Relaxed point defects in Cu2ZnSiTe4 (I-42m)

Each is one defect in a periodic cell, named by the atoms that it adds and removes. Nearby atoms may have rearranged, and its site needn't be the most stable one. Unless it was free, the lattice is the bulk crystal's, which may come from another functional.

One Te vacancy (Cu12Si6Te23Zn6, charge -2), relaxed in r2SCAN:
47
Lattice="2.9891 -8.9672 -5.9502 2.9891 8.9672 -5.9502 8.9672 -2.9891 5.9502" pbc="T T T"
Cu 5.987 -2.919 -8.859
Zn 7.267 1.28 -7.773
Te 7.476 -4.486 -7.485
Te 10.435 -1.33 -7.482
Te 4.666 4.457 -7.476
Te 4.544 -1.417 -7.382
Zn 2.994 -8.929 -5.942
Si 6.023 -5.9 -5.932
Zn 2.987 -2.945 -5.905
Zn 8.953 -2.91 -5.888
Si 6.103 0.116 -5.919
Si 11.931 0.058 -5.87
Zn 3.068 2.98 -5.898
Si 6.026 5.961 -5.848
Te 10.478 1.513 -4.486
Te 7.492 4.505 -4.482
Te 7.531 -7.315 -4.424
Te 10.549 -4.464 -4.381
Te 4.63 -4.422 -4.382
Te 13.444 -1.429 -4.38
Te 4.536 7.488 -4.387
Te 7.435 -1.449 -4.302
Te 4.548 1.452 -4.314
Cu 6.008 -8.817 -3.092
Cu 3.13 -5.96 -3.1
Cu 9.058 0.019 -2.984
Cu 6.04 3.05 -2.97
Cu 8.887 6.025 -2.962
Cu 9.004 -5.856 -2.881
Cu 12.003 -2.959 -2.895
Cu 3.012 0.007 -2.89
Cu 12.004 2.885 -2.948
Cu 6.097 -3.002 -2.794
Te 10.444 4.452 -1.574
Te 10.433 -7.499 -1.49
Te 4.456 -1.538 -1.463
Te 10.458 -1.5 -1.476
Te 1.572 1.601 -1.502
Te 7.591 1.579 -1.548
Te 7.519 -4.495 -1.329
Si 8.985 -2.993 0.011
Zn 6.04 0.038 -0.001
Si 8.999 3.044 0.022
Te 10.428 -4.412 1.619
Te 7.55 -1.51 1.575
Te 10.466 1.597 1.555
Cu 8.998 0.056 2.995

One Si vacancy (Cu12Si5Te24Zn6, charge -4), loosely relaxed in r2SCAN:
47
Lattice="2.9891 -8.9672 -5.9502 2.9891 8.9672 -5.9502 8.9672 -2.9891 5.9502" pbc="T T T"
Zn 5.964 0.016 -11.824
Cu 5.88 -2.96 -8.876
Te 7.407 -4.517 -7.478
Te 10.483 -1.463 -7.477
Te 4.541 4.536 -7.475
Te 4.602 -1.36 -7.421
Te 7.378 1.399 -7.426
Zn 3.091 -2.905 -6.117
Zn 8.901 2.9 -6.074
Si 5.961 -5.944 -5.951
Si 11.941 -0.022 -5.941
Zn 8.845 -2.932 -5.802
Zn 3.06 2.917 -5.804
Te 7.434 -7.435 -4.454
Te 7.375 -1.378 -4.469
Te 4.577 1.406 -4.476
Te 4.527 -4.494 -4.433
Te 10.501 -4.525 -4.439
Te 10.507 1.428 -4.406
Te 7.415 4.528 -4.42
Te 4.533 7.424 -4.359
Te 13.39 -1.423 -4.345
Cu 8.967 -5.982 -2.989
Cu 6.089 -2.979 -3.017
Cu 8.969 -0.114 -3
Cu 3.009 0.085 -3.019
Cu 5.881 2.974 -3.011
Cu 8.954 5.981 -2.971
Cu 5.958 -8.893 -2.93
Cu 3.086 -5.978 -2.934
Cu 11.981 -3.072 -2.934
Te 4.442 -1.553 -1.604
Te 7.534 1.545 -1.63
Te 10.403 -7.533 -1.528
Te 7.531 -4.454 -1.506
Te 10.46 -1.544 -1.507
Te 1.516 1.524 -1.511
Te 10.415 4.43 -1.515
Zn 5.977 0.022 -0.086
Si 2.995 -2.957 0.001
Si 9.006 -2.993 -0.016
Si 8.924 2.967 0
Te 10.431 -4.438 1.533
Te 7.51 -1.538 1.504
Te 10.4 1.549 1.515
Cu 8.981 -5.981 2.973
Cu 8.964 -0.005 2.97

One Si vacancy (Cu12Si5Te24Zn6, charge -2), relaxed in r2SCAN:
47
Lattice="2.9891 -8.9672 -5.9502 2.9891 8.9672 -5.9502 8.9672 -2.9891 5.9502" pbc="T T T"
Zn 5.978 0.015 -11.846
Cu 5.851 -2.946 -8.891
Te 7.386 -4.497 -7.506
Te 10.472 -1.44 -7.497
Te 4.565 4.508 -7.489
Te 4.583 -1.377 -7.374
Te 7.345 1.367 -7.329
Zn 3.059 -2.931 -6.079
Zn 8.9 2.925 -6.065
Si 5.963 -5.96 -5.966
Zn 8.856 -2.915 -5.875
Si 11.948 -0.017 -5.945
Zn 3.075 2.913 -5.873
Si 5.969 5.997 -5.924
Te 7.43 -7.43 -4.453
Te 4.53 -4.519 -4.429
Te 10.493 -4.515 -4.444
Te 7.381 -1.394 -4.426
Te 13.397 -1.438 -4.353
Te 4.576 1.422 -4.423
Te 10.52 1.446 -4.415
Te 7.418 4.534 -4.409
Te 4.522 7.439 -4.35
Cu 8.971 -5.975 -2.998
Cu 6.062 -2.981 -3.01
Cu 8.979 -0.082 -3.014
Cu 3.019 0.063 -3.006
Cu 5.906 2.985 -2.985
Cu 5.929 -8.844 -2.919
Cu 3.119 -6.018 -2.928
Cu 11.99 -3.086 -2.94
Te 4.424 -1.572 -1.574
Te 7.549 1.552 -1.601
Te 10.401 -7.53 -1.54
Te 7.526 -4.455 -1.529
Te 10.462 -1.556 -1.541
Te 1.516 1.527 -1.544
Te 10.429 4.438 -1.534
Zn 5.974 0.011 -0.077
Si 8.99 -2.996 -0.018
Si 8.952 2.988 -0.011
Te 10.426 -4.44 1.528
Te 7.511 -1.534 1.503
Te 10.415 1.538 1.503
Cu 8.998 -5.99 2.981
Cu 5.967 -2.977 2.977
Cu 8.964 0.009 2.959

One Si vacancy (Cu12Si5Te24Zn6, charge -3, atomic moments summing to 0.8 μB), relaxed in r2SCAN:
47
Lattice="2.9891 -8.9672 -5.9502 2.9891 8.9672 -5.9502 8.9672 -2.9891 5.9502" pbc="T T T"
Zn 5.97 0.013 -11.837
Cu 5.864 -2.947 -8.887
Te 7.392 -4.507 -7.501
Te 10.479 -1.449 -7.489
Te 4.554 4.521 -7.482
Te 4.596 -1.366 -7.391
Te 7.355 1.381 -7.368
Zn 3.073 -2.916 -6.096
Zn 8.899 2.912 -6.07
Si 5.962 -5.952 -5.96
Zn 8.849 -2.921 -5.857
Si 11.946 -0.021 -5.942
Zn 3.075 2.903 -5.851
Te 7.432 -7.43 -4.456
Te 4.526 -4.509 -4.433
Te 10.492 -4.516 -4.443
Te 7.381 -1.394 -4.441
Te 4.579 1.411 -4.439
Te 10.514 1.437 -4.413
Te 7.417 4.532 -4.416
Te 4.533 7.438 -4.352
Te 13.396 -1.432 -4.348
Cu 8.969 -5.977 -2.995
Cu 6.065 -2.984 -3.013
Cu 8.976 -0.097 -3.008
Cu 3.009 0.072 -3.009
Cu 5.901 2.981 -2.993
Cu 8.955 5.985 -2.971
Cu 5.946 -8.855 -2.916
Cu 3.105 -6 -2.928
Cu 11.987 -3.083 -2.938
Te 4.43 -1.561 -1.586
Te 7.548 1.551 -1.613
Te 10.402 -7.529 -1.532
Te 7.526 -4.456 -1.52
Te 10.459 -1.556 -1.528
Te 1.512 1.528 -1.527
Te 10.42 4.431 -1.526
Zn 5.979 0.015 -0.081
Si 2.984 -2.963 0.016
Si 8.993 -2.997 -0.017
Si 8.941 2.979 -0.001
Te 10.426 -4.439 1.529
Te 7.511 -1.537 1.505
Te 10.417 1.54 1.504
Cu 8.989 -5.988 2.978
Cu 8.964 0.008 2.961

One Si vacancy (Cu12Si5Te24Zn6, charge -1, atomic moments summing to 0.7 μB), relaxed in r2SCAN:
47
Lattice="2.9891 -8.9672 -5.9502 2.9891 8.9672 -5.9502 8.9672 -2.9891 5.9502" pbc="T T T"
Zn 5.982 0.01 -11.851
Cu 5.867 -2.953 -8.88
Cu 8.927 0.099 -8.848
Te 7.39 -4.511 -7.5
Te 10.477 -1.451 -7.482
Te 4.546 4.526 -7.485
Te 4.592 -1.389 -7.358
Te 7.356 1.387 -7.331
Si 5.965 -5.979 -5.957
Zn 8.878 -2.937 -5.869
Si 11.948 -0.021 -5.934
Zn 3.058 2.922 -5.877
Si 5.97 6.003 -5.931
Te 4.585 1.424 -4.46
Te 7.422 -7.44 -4.427
Te 4.528 -4.531 -4.419
Te 10.501 -4.527 -4.426
Te 7.388 -1.386 -4.449
Te 13.408 -1.447 -4.35
Te 10.52 1.458 -4.419
Te 7.419 4.543 -4.411
Te 4.521 7.44 -4.346
Cu 8.972 -5.979 -2.991
Cu 6.051 -2.972 -3.029
Cu 8.98 -0.071 -3.027
Cu 3.018 0.065 -3.025
Cu 5.908 2.982 -3.007
Cu 3.09 -6.001 -2.904
Cu 11.995 -3.089 -2.927
Te 7.523 -4.44 -1.553
Te 4.425 -1.558 -1.585
Te 1.523 1.527 -1.553
Te 7.537 1.547 -1.596
Te 10.396 -7.544 -1.542
Te 10.456 -1.559 -1.548
Te 10.424 4.443 -1.534
Zn 5.924 -6.019 -0.104
Zn 12.004 -5.935 -0.137
Zn 5.969 0.007 -0.066
Si 8.981 -2.986 -0.019
Si 8.956 2.983 -0.015
Te 10.427 -4.439 1.511
Te 7.51 -1.531 1.508
Te 10.418 1.54 1.514
Cu 8.993 -5.976 2.975
Cu 5.969 -2.975 2.977
Cu 8.967 0.008 2.96

One interstitial Te atom (Cu12Si6Te25Zn6, charge -2), loosely relaxed in r2SCAN:
49
Lattice="2.9891 -8.9672 -5.9502 2.9891 8.9672 -5.9502 8.9672 -2.9891 5.9502" pbc="T T T"
Cu 8.919 -0.049 -8.893
Cu 5.992 2.862 -8.936
Cu 6.024 -3.039 -8.782
Te 10.583 -1.466 -7.572
Te 4.605 4.519 -7.55
Te 7.446 -4.611 -7.415
Te 4.57 -1.411 -7.443
Te 7.397 1.376 -7.399
Zn 9.705 -3.701 -6.473
Zn 3.04 -3.004 -5.985
Zn 3.072 3.011 -6.045
Si 6.006 -6.012 -5.875
Si 5.957 5.99 -5.927
Si 5.945 -0.037 -5.78
Zn 8.844 2.909 -5.784
Te 4.515 -4.576 -4.376
Te 7.39 -1.554 -4.438
Te 13.349 -1.535 -4.401
Te 10.531 1.346 -4.411
Te 4.433 1.463 -4.439
Te 4.479 7.359 -4.353
Te 7.425 -7.475 -4.342
Te 7.344 4.553 -4.326
Te 11.879 -5.632 -4.228
Te 9.537 -3.824 -3.96
Cu 8.985 -0.158 -3.054
Cu 11.847 -3.062 -3.019
Cu 5.898 2.894 -2.984
Cu 5.928 -2.998 -2.909
Cu 2.962 0.01 -2.923
Cu 8.716 -5.968 -2.765
Te 10.552 4.406 -1.765
Te 7.539 1.43 -1.717
Te 10.417 -7.517 -1.563
Te 4.43 -1.513 -1.492
Te 10.454 -1.505 -1.467
Te 1.529 1.435 -1.365
Te 7.319 -4.436 -1.272
Si 8.376 3.616 -0.692
Si 8.994 -9.013 -0.029
Si 8.977 -2.951 0.034
Zn 6.018 0.087 -0.029
Zn 11.873 5.849 0.039
Te 10.466 -4.431 1.505
Te 7.58 -1.435 1.51
Te 10.776 1.178 1.742
Cu 9.078 -6.077 2.826
Cu 6.091 -2.948 2.838
Cu 9.051 -0.11 3.108

One interstitial Te atom (Cu12Si6Te25Zn6, charge -1, atomic moments summing to 0.7 μB), relaxed in r2SCAN:
49
Lattice="2.9891 -8.9672 -5.9502 2.9891 8.9672 -5.9502 8.9672 -2.9891 5.9502" pbc="T T T"
Cu 8.928 -0.025 -8.909
Cu 5.982 2.868 -8.929
Cu 6.025 -3.043 -8.825
Te 10.583 -1.451 -7.592
Te 4.602 4.524 -7.549
Te 7.444 -4.6 -7.423
Te 4.571 -1.45 -7.432
Te 7.403 1.384 -7.414
Zn 9.695 -3.658 -6.483
Zn 3.093 2.981 -6.061
Si 11.956 -0.07 -5.951
Si 6.005 -5.999 -5.874
Zn 3.03 -3.021 -5.947
Si 5.959 5.992 -5.93
Si 5.945 -0.009 -5.809
Zn 8.84 2.904 -5.781
Te 4.517 -4.581 -4.361
Te 7.36 -1.522 -4.441
Te 13.346 -1.549 -4.39
Te 10.525 1.355 -4.403
Te 4.441 1.46 -4.432
Te 4.487 7.379 -4.363
Te 7.449 -7.447 -4.348
Te 7.361 4.564 -4.336
Te 11.772 -5.692 -4.199
Te 9.543 -3.808 -3.937
Cu 8.962 -0.131 -3.059
Cu 11.858 -3.147 -2.996
Cu 5.915 2.915 -2.992
Cu 5.933 -2.999 -2.91
Cu 2.97 0.007 -2.921
Cu 8.775 -5.991 -2.734
Te 7.539 1.453 -1.69
Te 10.557 4.416 -1.747
Te 10.421 -7.56 -1.506
Te 4.434 -1.52 -1.496
Te 10.436 -1.528 -1.51
Te 1.547 1.447 -1.375
Te 7.321 -4.455 -1.29
Si 8.369 3.654 -0.706
Si 8.974 -2.988 0.027
Zn 6.011 0.079 -0.027
Zn 11.893 5.875 0.03
Te 10.47 -4.434 1.517
Te 7.603 -1.443 1.494
Te 10.748 1.194 1.7
Cu 9.074 -6.074 2.834
Cu 6.107 -2.944 2.842
Cu 9.052 -0.1 3.109

Te in place of one Cu atom (Cu11Si6Te25Zn6, charge +3), loosely relaxed in r2SCAN:
48
Lattice="2.9891 -8.9672 -5.9502 2.9891 8.9672 -5.9502 8.9672 -2.9891 5.9502" pbc="T T T"
Cu 5.982 -3.007 -8.932
Te 5.987 2.994 -8.89
Te 7.448 -4.545 -7.546
Te 4.544 -1.452 -7.535
Te 10.516 -1.485 -7.521
Te 4.269 4.726 -7.305
Te 7.702 1.182 -7.246
Si 6.047 -6.008 -6.015
Zn 8.95 -3.015 -5.98
Si 5.925 -0.079 -5.875
Te 4.753 -4.257 -4.617
Te 13.194 -1.664 -4.584
Te 7.441 -7.41 -4.411
Te 10.473 -4.554 -4.436
Te 7.463 -1.469 -4.384
Te 10.519 1.422 -4.351
Te 4.544 1.452 -4.393
Te 7.418 4.532 -4.398
Te 4.507 7.432 -4.401
Cu 6.043 -9.023 -3.067
Cu 8.975 -5.988 -2.97
Cu 2.996 0.007 -2.979
Cu 6.011 2.972 -2.976
Cu 11.873 -3.058 -2.927
Cu 6.053 -2.949 -2.873
Cu 8.955 -0.008 -2.94
Te 10.414 -7.549 -1.566
Te 1.552 1.56 -1.573
Te 10.38 4.451 -1.559
Te 7.552 -4.462 -1.525
Te 10.38 -1.566 -1.535
Te 4.438 -1.518 -1.542
Te 7.522 1.539 -1.545
Si 8.887 -8.912 -0.066
Zn 11.826 -5.883 -0.1
Zn 0.091 -0.062 -0.109
Si 8.936 -2.977 0.02
Zn 5.993 0.019 0.001
Si 8.959 2.977 -0.006
Zn 6.083 -5.89 0.113
Si 3.048 -2.921 0.052
Zn 11.822 -0.118 0.116
Te 10.411 -4.398 1.543
Te 7.515 -1.517 1.532
Te 10.388 1.559 1.571
Cu 8.922 -5.904 2.92
Cu 5.994 -2.982 2.924
Cu 8.967 -0.009 2.967

Te in place of one Cu atom (Cu11Si6Te25Zn6, charge +1), loosely relaxed in r2SCAN:
48
Lattice="2.9891 -8.9672 -5.9502 2.9891 8.9672 -5.9502 8.9672 -2.9891 5.9502" pbc="T T T"
Cu 5.955 -3.007 -8.936
Te 7.431 -4.567 -7.566
Te 4.477 -1.454 -7.567
Te 10.5 -1.542 -7.568
Te 4.324 4.671 -7.313
Te 7.778 1.026 -7.102
Si 5.978 -6.019 -6.061
Zn 8.95 -3.033 -5.994
Zn 14.826 -2.929 -5.961
Si 11.868 -0.045 -6.005
Si 5.899 -0.163 -5.872
Si 5.93 6.079 -5.877
Te 4.74 -4.241 -4.718
Te 13.361 -1.334 -4.486
Te 7.385 -7.399 -4.434
Te 10.516 -4.526 -4.439
Te 7.481 -1.489 -4.355
Te 4.527 1.408 -4.408
Te 10.559 1.439 -4.362
Te 7.368 4.559 -4.407
Te 4.422 7.496 -4.406
Cu 6.033 -9.054 -3.086
Cu 11.992 -2.945 -3.08
Cu 8.953 -5.962 -3.033
Cu 2.967 -0.018 -2.986
Cu 8.991 0.017 -2.96
Cu 5.996 2.952 -3
Cu 6.053 -2.948 -2.878
Te 3.662 -5.639 -2.37
Te 10.317 -7.575 -1.616
Te 10.401 -1.591 -1.588
Te 1.494 1.511 -1.584
Te 7.503 1.516 -1.551
Te 10.394 4.417 -1.555
Te 7.53 -4.48 -1.528
Te 4.404 -1.548 -1.543
Zn 11.776 -5.949 -0.163
Si 8.945 -2.988 -0.024
Zn 5.94 0.006 -0.004
Si 8.943 2.968 -0.017
Zn 6.037 -5.894 0.129
Zn 11.821 -0.132 0.078
Te 10.407 -4.426 1.504
Te 7.5 -1.546 1.498
Te 10.369 1.526 1.553
Cu 8.958 -5.927 2.94
Cu 6.009 -3.03 2.924
Cu 8.932 -0.026 2.962

Cu in place of one Te atom (Cu13Si6Te23Zn6, charge -1), relaxed in r2SCAN:
48
Lattice="2.9891 -8.9672 -5.9502 2.9891 8.9672 -5.9502 8.9672 -2.9891 5.9502" pbc="T T T"
Zn 5.991 0.013 -11.819
Cu 5.952 -2.962 -8.922
Te 7.438 -4.536 -7.545
Te 4.376 -1.595 -7.456
Te 10.458 -1.41 -7.453
Cu 7.256 1.256 -7.408
Te 4.61 4.511 -7.45
Si 5.917 -0.012 -6.142
Si 5.997 -5.957 -5.972
Zn 8.885 -2.974 -5.923
Si 11.956 -0.023 -5.867
Zn 3.016 2.968 -5.933
Si 6.01 6.014 -5.855
Te 10.449 1.491 -4.525
Te 7.485 4.454 -4.525
Te 7.472 -7.365 -4.432
Te 4.592 -4.532 -4.384
Te 10.52 -4.503 -4.446
Te 7.356 -1.408 -4.445
Te 4.513 1.387 -4.434
Te 13.47 -1.43 -4.276
Te 4.575 7.526 -4.267
Cu 9.039 -5.963 -2.967
Cu 8.982 0.011 -3.043
Cu 11.937 2.906 -2.965
Cu 5.986 2.986 -3.048
Cu 8.902 5.951 -2.981
Cu 6.043 -8.749 -2.854
Cu 6.01 -2.951 -2.938
Cu 11.956 -3.007 -2.943
Cu 2.977 -0.011 -2.949
Cu 3.173 -5.964 -2.843
Te 7.615 -4.376 -1.573
Te 10.425 -1.503 -1.554
Te 7.538 1.555 -1.582
Te 10.398 -7.58 -1.509
Te 4.438 -1.527 -1.507
Te 1.533 1.537 -1.517
Te 10.442 4.446 -1.529
Zn 5.835 -6.162 -0.674
Si 8.996 -2.961 0.004
Zn 6.013 0.032 -0.01
Si 8.968 3.001 -0.017
Zn 11.883 -6.061 0.059
Te 7.511 -1.542 1.547
Te 10.422 1.553 1.517
Te 10.387 -4.45 1.574
Cu 8.981 -0.001 2.968

Cu in place of one Te atom (Cu13Si6Te23Zn6, charge -3), relaxed in r2SCAN:
48
Lattice="2.9891 -8.9672 -5.9502 2.9891 8.9672 -5.9502 8.9672 -2.9891 5.9502" pbc="T T T"
Zn 5.97 0.04 -11.805
Te 7.408 -1.193 -10.016
Cu 5.889 -2.919 -8.855
Cu 6.755 0.748 -8.065
Te 7.455 -4.517 -7.592
Te 10.437 -1.399 -7.564
Te 4.636 4.49 -7.518
Te 4.297 -1.651 -7.315
Zn 8.373 2.307 -7.008
Si 5.936 -0.027 -6.109
Si 6.01 -5.935 -6
Zn 8.927 -2.924 -6.011
Zn 3.06 2.97 -5.99
Si 11.881 -0.069 -5.748
Si 5.961 5.957 -5.705
Te 10.249 1.594 -4.653
Te 7.581 4.269 -4.643
Te 7.522 -7.323 -4.472
Te 4.625 -4.474 -4.421
Te 10.549 -4.438 -4.444
Te 7.398 -1.432 -4.436
Te 4.506 1.381 -4.418
Te 13.739 -1.505 -4.061
Cu 8.997 0.05 -3.053
Cu 6.024 2.977 -3.067
Cu 8.867 5.88 -3.056
Cu 9.048 -5.887 -2.968
Cu 11.839 2.855 -3.006
Cu 6.062 -2.955 -2.913
Cu 12.035 -3.013 -2.888
Cu 2.988 -0.047 -2.944
Cu 6.061 -8.538 -2.8
Cu 3.438 -5.924 -2.743
Te 10.428 -1.503 -1.575
Te 10.319 -7.61 -1.502
Te 7.539 -4.458 -1.497
Te 4.412 -1.592 -1.475
Te 1.54 1.542 -1.538
Te 7.528 1.543 -1.541
Te 10.433 4.452 -1.514
Si 8.966 -2.983 -0.042
Zn 5.978 -0.028 -0.04
Si 8.964 3.016 0.003
Zn 11.747 -6.119 0.088
Te 7.509 -1.555 1.538
Te 10.442 1.564 1.512
Te 10.325 -4.443 1.601
Cu 8.966 0.023 2.97

Cu in place of one Te atom (Cu13Si6Te23Zn6, charge -2, atomic moments summing to 0.6 μB), loosely relaxed in r2SCAN:
48
Lattice="2.9891 -8.9672 -5.9502 2.9891 8.9672 -5.9502 8.9672 -2.9891 5.9502" pbc="T T T"
Zn 5.967 0.044 -11.783
Te 7.449 -1.232 -10.024
Cu 5.898 -2.931 -8.867
Cu 6.883 0.777 -7.961
Te 7.433 -4.53 -7.572
Te 10.465 -1.419 -7.492
Te 4.63 4.48 -7.484
Te 4.293 -1.639 -7.36
Si 5.9 -0.044 -6.114
Si 5.995 -5.949 -5.99
Zn 8.894 -2.96 -5.968
Zn 3.034 2.955 -5.975
Si 11.921 -0.041 -5.811
Si 5.952 6.012 -5.765
Te 10.364 1.515 -4.59
Te 7.504 4.4 -4.58
Te 7.534 -7.334 -4.485
Te 4.597 -4.494 -4.417
Te 10.526 -4.468 -4.433
Te 7.373 -1.425 -4.436
Te 4.507 1.384 -4.426
Te 13.562 -1.418 -4.181
Cu 6.004 2.992 -3.06
Cu 2.983 -0.034 -2.952
Cu 8.993 0.02 -3.044
Cu 11.883 2.842 -2.971
Cu 8.889 5.9 -3.006
Cu 9.034 -5.917 -2.94
Cu 6.034 -2.964 -2.922
Cu 11.997 -3.004 -2.914
Cu 6.124 -8.612 -2.822
Cu 3.344 -5.959 -2.783
Te 10.399 -1.53 -1.553
Te 7.542 1.558 -1.572
Te 10.361 -7.608 -1.502
Te 7.517 -4.464 -1.509
Te 4.418 -1.561 -1.49
Te 1.531 1.53 -1.525
Te 10.45 4.44 -1.504
Zn 5.514 -6.546 -1.228
Zn 6.019 -0.014 -0.054
Si 8.946 -3.001 -0.01
Si 8.962 3.01 0.002
Zn 11.767 -6.086 0.096
Te 7.5 -1.555 1.547
Te 10.437 1.557 1.511
Te 10.326 -4.45 1.611
Cu 8.979 0.005 2.96

Cu in place of one Si atom (Cu13Si5Te24Zn6, charge -3), relaxed in r2SCAN:
48
Lattice="2.9891 -8.9672 -5.9502 2.9891 8.9672 -5.9502 8.9672 -2.9891 5.9502" pbc="T T T"
Zn 5.959 0.01 -11.838
Cu 5.905 -2.991 -8.919
Te 7.405 -4.503 -7.48
Te 10.481 -1.465 -7.485
Te 4.547 -1.413 -7.5
Te 7.425 1.446 -7.495
Te 4.533 4.523 -7.48
Zn 3.062 -2.915 -6.064
Si 5.964 -5.944 -5.953
Si 11.936 -0.015 -5.95
Zn 8.92 2.918 -6.029
Cu 5.979 0.016 -5.949
Zn 3.053 2.911 -5.862
Zn 8.872 -2.946 -5.845
Te 7.439 -7.43 -4.462
Te 4.534 -4.487 -4.429
Te 10.494 -4.538 -4.446
Te 7.42 -1.428 -4.398
Te 13.384 -1.424 -4.363
Te 4.541 1.447 -4.395
Te 10.506 1.431 -4.404
Te 7.423 4.523 -4.414
Te 4.531 7.42 -4.37
Cu 5.983 -8.922 -2.965
Cu 3.049 -5.96 -2.967
Cu 8.969 -5.989 -2.988
Cu 6.053 -2.999 -2.971
Cu 11.952 -3.044 -2.977
Cu 8.982 -0.07 -2.969
Cu 2.988 0.051 -2.976
Cu 5.922 3.002 -2.973
Cu 8.959 5.979 -2.97
Te 4.431 -1.564 -1.584
Te 7.533 1.547 -1.611
Te 10.406 -7.531 -1.528
Te 7.54 -4.463 -1.5
Te 10.455 -1.554 -1.517
Te 1.511 1.531 -1.505
Te 10.417 4.428 -1.521
Zn 5.978 0.009 -0.081
Si 2.987 -2.979 0.006
Si 9.003 -2.995 -0.006
Si 8.94 2.967 -0.001
Te 10.433 -4.438 1.544
Te 7.51 -1.542 1.509
Te 10.404 1.524 1.504
Cu 8.977 -5.984 2.976
Cu 8.961 -0.009 2.972

Cu in place of one Si atom (Cu13Si5Te24Zn6, charge -2, atomic moments summing to 0.8 μB), relaxed in r2SCAN:
48
Lattice="2.9891 -8.9672 -5.9502 2.9891 8.9672 -5.9502 8.9672 -2.9891 5.9502" pbc="T T T"
Zn 5.966 0.012 -11.843
Cu 5.907 -2.988 -8.924
Te 7.402 -4.501 -7.488
Te 10.476 -1.454 -7.491
Te 4.533 -1.428 -7.486
Te 7.426 1.444 -7.48
Te 4.541 4.513 -7.482
Si 5.963 -5.952 -5.956
Cu 5.977 0.01 -5.957
Si 11.937 -0.013 -5.952
Zn 8.928 2.927 -6.02
Zn 8.871 -2.93 -5.87
Zn 3.06 2.912 -5.877
Si 5.976 5.981 -5.936
Te 7.443 -7.426 -4.463
Te 4.536 -4.488 -4.434
Te 10.489 -4.529 -4.445
Te 7.408 -1.421 -4.378
Te 13.389 -1.423 -4.367
Te 4.549 1.436 -4.377
Te 10.51 1.432 -4.403
Te 7.425 4.52 -4.41
Te 4.531 7.423 -4.372
Cu 5.983 -8.911 -2.975
Cu 3.057 -5.961 -2.975
Cu 8.969 -5.982 -2.991
Cu 6.046 -2.998 -2.967
Cu 11.955 -3.041 -2.984
Cu 8.984 -0.064 -2.968
Cu 2.987 0.045 -2.971
Cu 5.93 2.998 -2.965
Cu 8.957 5.981 -2.969
Te 4.422 -1.571 -1.574
Te 7.538 1.548 -1.592
Te 10.399 -7.536 -1.539
Te 7.539 -4.46 -1.508
Te 10.458 -1.562 -1.521
Te 1.51 1.532 -1.517
Te 10.423 4.436 -1.526
Zn 12.001 -5.924 -0.107
Zn 5.975 0 -0.075
Si 8.993 -2.996 -0.001
Si 8.952 2.979 -0.004
Te 10.43 -4.442 1.543
Te 7.509 -1.54 1.513
Te 10.409 1.523 1.507
Cu 8.981 -5.988 2.981
Cu 8.962 -0.005 2.969

Zn in place of one Si atom (Cu12Si5Te24Zn7, charge -2), relaxed in r2SCAN:
48
Lattice="2.9891 -8.9672 -5.9502 2.9891 8.9672 -5.9502 8.9672 -2.9891 5.9502" pbc="T T T"
Zn 5.957 0.009 -11.847
Cu 5.932 -3.005 -8.941
Te 7.406 -4.513 -7.488
Te 4.495 -1.475 -7.533
Te 10.494 -1.459 -7.492
Te 7.463 1.484 -7.519
Te 4.533 4.531 -7.484
Zn 8.941 2.959 -5.993
Si 5.967 -5.952 -5.949
Zn 8.906 -2.968 -5.9
Zn 5.967 0.005 -5.948
Si 11.936 -0.012 -5.947
Zn 3.027 2.943 -5.9
Si 5.976 5.985 -5.942
Te 7.443 -7.427 -4.455
Te 4.533 -4.493 -4.423
Te 10.491 -4.538 -4.445
Te 7.462 -1.474 -4.378
Te 13.384 -1.423 -4.373
Te 10.509 1.443 -4.404
Te 4.502 1.49 -4.366
Te 7.425 4.535 -4.407
Te 4.533 7.422 -4.382
Cu 5.992 -8.941 -2.98
Cu 3.024 -5.952 -2.975
Cu 8.969 -5.987 -2.984
Cu 6.033 -3.006 -2.958
Cu 11.942 -3.023 -2.99
Cu 2.978 0.032 -2.961
Cu 8.993 -0.043 -2.97
Cu 5.957 3.009 -2.959
Cu 11.962 2.987 -2.97
Cu 8.968 5.98 -2.969
Te 4.429 -1.564 -1.572
Te 7.538 1.541 -1.592
Te 10.4 -7.541 -1.534
Te 7.546 -4.456 -1.506
Te 10.445 -1.556 -1.521
Te 1.512 1.534 -1.503
Te 10.417 4.43 -1.524
Zn 11.988 -5.946 -0.075
Zn 5.978 0.005 -0.066
Si 8.996 -2.992 0.004
Si 8.946 2.976 -0.002
Te 10.429 -4.441 1.549
Te 7.514 -1.539 1.518
Te 10.399 1.524 1.503
Cu 8.967 -0.009 2.974

Zn in place of one Si atom (Cu12Si5Te24Zn7, charge -1, atomic moments summing to 0.8 μB), relaxed in r2SCAN:
48
Lattice="2.9891 -8.9672 -5.9502 2.9891 8.9672 -5.9502 8.9672 -2.9891 5.9502" pbc="T T T"
Zn 5.965 0.008 -11.847
Cu 5.931 -3.001 -8.946
Te 7.406 -4.506 -7.491
Te 4.486 -1.479 -7.528
Te 10.483 -1.454 -7.494
Te 7.465 1.483 -7.51
Te 4.534 4.52 -7.485
Si 5.964 -5.957 -5.956
Zn 5.964 0.008 -5.959
Si 11.937 -0.01 -5.95
Zn 8.941 2.968 -5.985
Zn 8.909 -2.964 -5.904
Zn 3.035 2.948 -5.896
Si 5.977 5.981 -5.943
Te 7.445 -7.424 -4.459
Te 4.534 -4.494 -4.427
Te 10.491 -4.541 -4.445
Te 7.457 -1.471 -4.371
Te 13.388 -1.424 -4.373
Te 10.509 1.441 -4.403
Te 4.504 1.483 -4.356
Te 7.424 4.538 -4.401
Te 4.535 7.422 -4.382
Cu 5.996 -8.929 -2.988
Cu 3.032 -5.951 -2.98
Cu 8.968 -5.983 -2.986
Cu 6.033 -3.006 -2.961
Cu 11.94 -3.022 -2.999
Cu 2.98 0.029 -2.957
Cu 8.996 -0.046 -2.969
Cu 5.957 3.008 -2.959
Cu 11.965 2.983 -2.969
Cu 8.966 5.985 -2.965
Te 4.429 -1.569 -1.569
Te 7.534 1.537 -1.586
Te 10.397 -7.54 -1.539
Te 7.54 -4.458 -1.509
Te 10.456 -1.556 -1.516
Te 1.507 1.531 -1.512
Te 10.423 4.435 -1.526
Zn 11.972 -5.949 -0.07
Zn 5.976 -0.005 -0.061
Si 8.99 -2.994 0.005
Si 8.954 2.977 -0.009
Te 7.514 -1.54 1.521
Te 10.399 1.524 1.509
Te 10.427 -4.441 1.552
Cu 8.964 -0.006 2.974
